Relaxed point defects in BeCN2 (Cmc21)

Each is one defect in a periodic cell, named by the atoms that it adds and removes. Nearby atoms may have rearranged, and its site needn't be the most stable one. Unless it was free, the lattice is the bulk crystal's, which may come from another functional.

One Be vacancy (Be31C32N64, net moment 2 μB), relaxed in r2SCAN:
127
Lattice="5.9307 0 -8.4994 5.9307 0 8.4994 -17.7922 -9.5731 0" pbc="T T T"
N -1.417 -4.221 -7.185
N -7.373 -6.63 -6.932
N 2.963 -1.845 -6.932
Be -8.859 -7.537 -6.429
C -4.46 -5.396 -6.438
Be 1.46 -2.715 -6.436
C 5.931 -0.61 -6.447
N 2.964 -0.542 -5.051
N -4.456 -5.329 -5.049
N 5.931 -0.553 -5.043
N -8.872 -7.747 -4.8
N -5.931 -7.734 -4.788
N -1.469 -2.942 -4.801
N 1.469 -2.942 -4.801
C -11.861 -9.018 -4.306
C -8.886 -8.986 -4.311
Be -7.398 -6.846 -4.302
Be -4.463 -6.846 -4.302
C -4.447 -4.194 -4.312
C -1.477 -4.184 -4.314
Be 2.962 -2.061 -4.319
Be 0 -2.043 -4.295
N -11.861 -9.043 -2.923
N -8.893 -9.049 -2.925
N -4.446 -4.256 -2.924
N -1.47 -4.256 -2.924
N 1.47 -4.256 -2.924
N -10.388 -6.632 -2.705
N -7.412 -6.626 -2.667
N -4.449 -6.626 -2.667
N 0 -1.824 -2.656
N 2.962 -1.845 -2.684
N 5.931 -1.836 -2.682
Be -11.861 -7.517 -2.191
Be -8.896 -7.525 -2.196
C -7.413 -5.386 -2.18
C -4.449 -5.386 -2.18
C -1.475 -5.393 -2.199
Be -1.478 -2.734 -2.188
Be 1.478 -2.734 -2.188
Be 4.444 -2.733 -2.197
C 2.962 -0.609 -2.187
C 5.931 -0.606 -2.182
C 8.9 -0.609 -2.187
Be -5.931 -7.515 -2.146
N -7.406 -5.31 -0.796
N -4.455 -5.31 -0.796
N -1.48 -5.333 -0.81
N 0 -0.517 -0.766
N 2.96 -0.542 -0.801
N 5.931 -0.53 -0.795
N 8.902 -0.542 -0.801
N -11.861 -7.737 -0.562
N -8.917 -7.746 -0.564
N -2.945 -7.746 -0.564
N -1.49 -2.961 -0.557
N 1.49 -2.961 -0.557
N -4.46 -2.934 -0.566
N 4.46 -2.934 -0.566
N -5.931 -7.712 -0.498
C -14.818 -8.979 -0.065
C -11.861 -8.969 -0.058
C -8.905 -8.979 -0.065
Be -10.385 -6.848 -0.067
Be -7.414 -6.838 -0.051
Be -4.448 -6.838 -0.051
Be -1.476 -6.848 -0.067
C -7.393 -4.169 -0.066
C -4.469 -4.169 -0.066
C -1.489 -4.198 -0.069
C 1.489 -4.198 -0.069
Be -2.966 -2.059 -0.066
Be 0 -2.053 -0.055
Be 2.966 -2.059 -0.066
Be 5.931 -2.042 -0.061
C -5.931 -8.958 0.01
N -14.805 -9.047 1.322
N -11.861 -9.03 1.332
N -8.918 -9.047 1.322
N -1.499 -4.265 1.322
N 1.499 -4.265 1.322
N -4.514 -4.221 1.314
N -5.931 -9.052 1.374
N -7.677 -6.533 1.536
N -4.184 -6.533 1.536
N -10.419 -6.63 1.567
N 0 -1.869 1.579
N 2.968 -1.845 1.568
N 5.931 -1.817 1.576
Be -11.861 -7.521 2.076
Be -8.933 -7.537 2.071
C -7.476 -5.359 2.053
C -4.386 -5.359 2.053
C -1.471 -5.396 2.062
Be -1.481 -2.74 2.055
Be 1.481 -2.74 2.055
Be 4.471 -2.715 2.064
C 2.971 -0.607 2.057
C 5.931 -0.585 2.075
C 8.89 -0.607 2.057
N -7.451 -5.308 3.448
N -4.41 -5.308 3.448
N 2.967 -0.542 3.448
N -1.474 -5.329 3.451
N 5.931 -0.524 3.467
N -8.921 -7.747 3.699
N -1.488 -2.958 3.693
N 1.488 -2.958 3.693
N -5.931 -7.743 3.753
Be -7.474 -6.837 4.141
Be -4.387 -6.837 4.141
C -11.861 -8.967 4.212
C -8.906 -8.986 4.189
C -4.453 -4.184 4.186
C -1.484 -4.194 4.187
Be 0 -2.068 4.184
Be 2.969 -2.061 4.181
N -11.861 -9.029 5.602
N -8.899 -9.049 5.575
N -1.485 -4.256 5.575
N -7.405 -6.632 5.795
N 2.968 -1.845 5.815
Be -8.896 -7.525 6.303
C -4.456 -5.393 6.3
Be 1.486 -2.733 6.302
C 5.931 -0.586 6.347
N -4.45 -5.333 7.69
